Relaxed crystal structures

NbW3B4 (P4/mmm), relaxed in r2SCAN:
{"group": "P4/mmm", "cell": {"a": 3.171, "c": 8.971}, "sites": [["Nb", "1a", 0, 0, 0], ["W", "2h", 0.5, 0.5, 0.2509], ["W", "1b", 0, 0, 0.5], ["B", "1c", 0.5, 0.5, 0], ["B", "2g", 0, 0, 0.2532], ["B", "1d", 0.5, 0.5, 0.5]]}

NbW8Cr (P4/mmm), relaxed in r2SCAN:
{"group": "P4/mmm", "cell": {"a": 3.151, "c": 15.78}, "sites": [["Nb", "1a", 0, 0, 0], ["W", "2h", 0.5, 0.5, 0.1052], ["W", "2g", 0, 0, 0.205], ["W", "2h", 0.5, 0.5, 0.3064], ["W", "2g", 0, 0, 0.4065], ["Cr", "1d", 0.5, 0.5, 0.5]]}

NbW2O3 (P4/mmm), relaxed in r2SCAN:
{"group": "P4/mmm", "cell": {"a": 4.162, "c": 4.121}, "sites": [["Nb", "1c", 0.5, 0.5, 0], ["W", "2e", 0, 0.5, 0.5], ["O", "1b", 0, 0, 0.5], ["O", "2f", 0, 0.5, 0]]}

NbW9 (P4/mmm), relaxed in r2SCAN:
{"group": "P4/mmm", "cell": {"a": 4.493, "c": 15.921}, "sites": [["W", "1a", 0, 0, 0], ["W", "1c", 0.5, 0.5, 0], ["W", "4i", 0, 0.5, 0.0993], ["Nb", "2g", 0, 0, 0.2002], ["W", "2h", 0.5, 0.5, 0.2003], ["W", "4i", 0, 0.5, 0.3014], ["W", "2g", 0, 0, 0.4003], ["W", "2h", 0.5, 0.5, 0.4006], ["W", "2e", 0, 0.5, 0.5]]}
